Relaxed structures from a DFT study of O3 adsorbed on fluorinated monoclinic HfO2(001), with 7.6 bridging F per nm²

They can include metastable forms and reference structures, such as a clean host or a free molecule. Learned potentials proposed many of the starting structures, and made any amorphous part.

A slab (F16Hf32O59), relaxed in r2SCAN+rVV10 with the first 28 atoms held:
107
Lattice="10.179 0 0 0 10.3684 0 0 0 27" pbc="T T F"
F 4.031 1.17 5
F 9.121 1.17 5
F 4.032 6.354 5
F 9.121 6.354 5
O 4.256 3.743 5.235
O 9.346 3.743 5.235
O 4.256 8.927 5.235
O 9.346 8.927 5.235
F 1.398 0.967 5.609
F 6.487 0.967 5.609
F 1.398 6.151 5.609
F 6.488 6.151 5.609
Hf 3.034 4.912 6.149
Hf 8.123 4.912 6.149
Hf 3.034 10.096 6.149
Hf 8.123 10.096 6.149
Hf 0.001 2.387 6.374
Hf 5.09 2.387 6.374
Hf 0.001 7.572 6.374
Hf 5.09 7.572 6.374
O 1.676 3.53 6.748
O 6.765 3.53 6.748
O 1.676 8.714 6.748
O 6.765 8.714 6.748
O 3.606 1.24 7.465
O 8.695 1.24 7.466
O 3.606 6.424 7.466
O 8.695 6.424 7.465
O 4.04 3.89 7.77
O 9.125 3.889 7.772
O 4.037 9.073 7.771
O 9.127 9.073 7.769
O 0.853 1.599 8.265
O 5.941 1.598 8.263
O 0.851 6.784 8.265
O 5.943 6.781 8.264
Hf 2.462 2.774 8.665
Hf 7.546 2.776 8.668
Hf 2.46 7.957 8.665
Hf 7.55 7.958 8.665
Hf 4.705 0.227 9.113
Hf 9.797 0.226 9.112
Hf 4.713 5.409 9.117
Hf 9.797 5.41 9.113
O 1.275 4.224 9.442
O 1.27 9.401 9.449
O 6.362 4.219 9.461
O 6.356 9.399 9.451
O 3.139 1.325 10.055
O 8.229 1.327 10.054
O 3.141 6.51 10.059
O 8.228 6.509 10.061
O 3.622 3.845 10.344
O 3.615 9.031 10.349
O 8.705 9.028 10.341
O 8.707 3.851 10.352
O 5.489 0.955 10.949
O 0.389 0.942 10.956
O 0.394 6.128 10.955
O 5.485 6.136 10.963
Hf 2.054 4.942 11.283
Hf 7.15 4.953 11.306
Hf 2.046 10.122 11.29
Hf 7.143 10.131 11.282
Hf 4.302 2.4 11.734
Hf 9.386 2.407 11.734
Hf 4.286 7.584 11.739
Hf 9.381 7.577 11.736
O 0.848 3.537 12.097
O 5.922 3.563 12.132
O 0.829 8.729 12.121
O 5.901 8.757 12.128
O 2.722 1.275 12.636
O 7.796 1.295 12.635
O 2.704 6.462 12.649
O 7.796 6.482 12.658
O 3.172 3.931 12.922
O 8.265 3.952 12.949
O 3.151 9.109 12.938
O 8.245 9.129 12.916
O 10.154 1.663 13.647
O 5.066 1.66 13.665
O 10.145 6.847 13.654
O 5.055 6.852 13.664
Hf 1.681 2.754 13.999
Hf 6.761 2.781 14.019
Hf 1.65 7.953 14.034
Hf 6.747 7.97 14.005
Hf 8.8 0.279 14.244
Hf 3.72 0.257 14.262
Hf 3.719 5.441 14.257
Hf 8.815 5.466 14.327
F 0.304 4.174 14.696
F 0.322 9.486 14.698
F 5.375 4.228 14.766
F 5.389 9.416 14.779
O 2.492 1.415 15.183
O 7.573 1.425 15.183
O 2.494 6.599 15.195
O 7.505 6.608 15.193
F 2.739 3.981 15.389
F 7.816 3.981 15.415
F 2.744 9.162 15.407
F 7.87 9.158 15.386
O 0.38 7.665 16.537
O 9.611 5.71 16.576
O 10.129 6.699 17.2

A slab (F16Hf32O59), relaxed in r2SCAN+rVV10 with the first 28 atoms held:
107
Lattice="10.179 0 0 0 10.3684 0 0 0 27" pbc="T T F"
F 4.031 1.17 5
F 9.121 1.17 5
F 4.032 6.354 5
F 9.121 6.354 5
O 4.256 3.743 5.235
O 9.346 3.743 5.235
O 4.256 8.927 5.235
O 9.346 8.927 5.235
F 1.398 0.967 5.609
F 6.487 0.967 5.609
F 1.398 6.151 5.609
F 6.488 6.151 5.609
Hf 3.034 4.912 6.149
Hf 8.123 4.912 6.149
Hf 3.034 10.096 6.149
Hf 8.123 10.096 6.149
Hf 0.001 2.387 6.374
Hf 5.09 2.387 6.374
Hf 0.001 7.572 6.374
Hf 5.09 7.572 6.374
O 1.676 3.53 6.748
O 6.765 3.53 6.748
O 1.676 8.714 6.748
O 6.765 8.714 6.748
O 3.606 1.24 7.465
O 8.695 1.24 7.466
O 3.606 6.424 7.466
O 8.695 6.424 7.465
O 4.035 3.888 7.774
O 9.128 3.889 7.772
O 4.037 9.072 7.769
O 9.126 9.073 7.77
O 0.853 1.598 8.262
O 5.944 1.595 8.26
O 0.854 6.78 8.264
O 5.942 6.78 8.262
Hf 2.456 2.777 8.669
Hf 7.55 2.773 8.665
Hf 2.46 7.959 8.665
Hf 7.549 7.957 8.663
Hf 4.706 0.228 9.111
Hf 9.795 0.227 9.112
Hf 4.707 5.411 9.113
Hf 9.803 5.408 9.117
O 6.361 4.219 9.447
O 1.273 4.216 9.463
O 1.267 9.401 9.45
O 6.355 9.397 9.452
O 3.139 1.328 10.056
O 8.229 1.325 10.054
O 3.14 6.509 10.059
O 8.232 6.509 10.057
O 8.71 3.846 10.348
O 3.614 9.031 10.341
O 8.701 9.032 10.344
O 3.619 3.851 10.358
O 0.4 0.958 10.948
O 5.484 0.954 10.946
O 5.489 6.136 10.949
O 0.398 6.136 10.959
Hf 7.139 4.94 11.285
Hf 2.062 4.952 11.31
Hf 2.052 10.131 11.284
Hf 7.135 10.128 11.285
Hf 4.293 2.402 11.739
Hf 9.396 2.403 11.736
Hf 4.289 7.578 11.735
Hf 9.375 7.582 11.731
O 5.928 3.543 12.111
O 0.833 3.566 12.139
O 0.808 8.757 12.12
O 5.904 8.754 12.134
O 2.71 1.29 12.642
O 7.815 1.278 12.635
O 7.789 6.463 12.644
O 2.712 6.482 12.652
O 8.258 3.93 12.93
O 3.153 9.124 12.917
O 8.241 9.112 12.928
O 3.173 3.948 12.961
O 5.084 1.623 13.642
O 5.061 6.841 13.639
O 10.165 1.658 13.665
O 10.132 6.852 13.651
Hf 1.678 2.781 14.029
Hf 6.764 2.753 14
Hf 1.647 7.967 14.003
Hf 6.745 7.963 14.018
Hf 3.715 0.26 14.255
Hf 8.811 0.263 14.257
Hf 8.805 5.447 14.256
Hf 3.71 5.475 14.343
F 5.356 4.133 14.717
F 0.274 4.223 14.772
F 0.278 9.409 14.776
F 5.365 9.395 14.774
O 2.503 1.429 15.187
O 7.596 1.429 15.186
O 2.374 6.594 15.178
O 7.579 6.613 15.191
F 2.726 3.987 15.438
F 7.793 4.005 15.397
F 2.738 9.161 15.384
F 7.817 9.177 15.393
O 4.865 6.291 16.239
O 5.608 5.48 16.941
O 6.444 6.013 17.664

A slab (F16Hf32O59), relaxed in r2SCAN+rVV10 with the first 28 atoms held:
107
Lattice="10.179 0 0 0 10.3684 0 0 0 27" pbc="T T F"
F 4.031 1.17 5
F 9.121 1.17 5
F 4.032 6.354 5
F 9.121 6.354 5
O 4.256 3.743 5.235
O 9.346 3.743 5.235
O 4.256 8.927 5.235
O 9.346 8.927 5.235
F 1.398 0.967 5.609
F 6.487 0.967 5.609
F 1.398 6.151 5.609
F 6.488 6.151 5.609
Hf 3.034 4.912 6.149
Hf 8.123 4.912 6.149
Hf 3.034 10.096 6.149
Hf 8.123 10.096 6.149
Hf 0.001 2.387 6.374
Hf 5.09 2.387 6.374
Hf 0.001 7.572 6.374
Hf 5.09 7.572 6.374
O 1.676 3.53 6.748
O 6.765 3.53 6.748
O 1.676 8.714 6.748
O 6.765 8.714 6.748
O 3.606 1.24 7.465
O 8.695 1.24 7.466
O 3.606 6.424 7.466
O 8.695 6.424 7.465
O 4.037 3.888 7.769
O 9.126 3.889 7.77
O 4.035 9.073 7.774
O 9.128 9.073 7.771
O 0.854 1.596 8.264
O 5.942 1.596 8.261
O 0.852 6.782 8.262
O 5.944 6.78 8.26
Hf 2.46 2.775 8.665
Hf 7.549 2.773 8.663
Hf 2.457 7.961 8.669
Hf 7.55 7.957 8.665
Hf 4.708 0.227 9.113
Hf 9.803 0.224 9.117
Hf 4.706 5.412 9.111
Hf 9.795 5.411 9.112
O 6.361 9.403 9.447
O 1.267 4.217 9.45
O 6.355 4.213 9.452
O 1.273 9.401 9.463
O 3.14 1.325 10.058
O 8.232 1.325 10.057
O 3.139 6.512 10.056
O 8.229 6.51 10.054
O 3.614 3.847 10.341
O 8.701 3.848 10.344
O 8.71 9.03 10.348
O 3.619 9.035 10.358
O 5.489 0.952 10.948
O 0.4 6.142 10.948
O 5.484 6.138 10.946
O 0.398 0.951 10.959
Hf 2.052 4.947 11.284
Hf 7.136 4.944 11.285
Hf 2.062 10.136 11.31
Hf 7.139 10.124 11.285
Hf 4.289 2.394 11.734
Hf 9.375 2.398 11.731
Hf 4.293 7.586 11.739
Hf 9.396 7.587 11.736
O 0.808 3.573 12.12
O 5.904 3.57 12.133
O 5.928 8.727 12.11
O 0.833 8.751 12.139
O 7.789 1.279 12.644
O 2.71 6.474 12.642
O 7.815 6.463 12.635
O 2.712 1.297 12.652
O 3.153 3.94 12.917
O 8.241 3.928 12.928
O 8.258 9.115 12.93
O 3.173 9.132 12.961
O 5.061 1.657 13.639
O 5.084 6.807 13.642
O 10.132 1.668 13.651
O 10.165 6.843 13.665
Hf 1.647 2.783 14.003
Hf 6.745 2.779 14.018
Hf 6.764 7.938 14
Hf 1.677 7.966 14.028
Hf 3.711 0.29 14.341
Hf 8.805 0.263 14.256
Hf 3.715 5.444 14.255
Hf 8.812 5.448 14.257
F 5.356 9.318 14.716
F 0.279 4.225 14.776
F 5.365 4.211 14.774
F 0.274 9.407 14.773
O 2.376 1.41 15.178
O 7.578 1.429 15.191
O 2.503 6.613 15.187
O 7.595 6.614 15.185
F 2.738 3.977 15.384
F 7.817 3.993 15.393
F 2.726 9.172 15.437
F 7.792 9.189 15.397
O 4.866 1.108 16.238
O 5.603 0.299 16.947
O 6.433 0.832 17.676
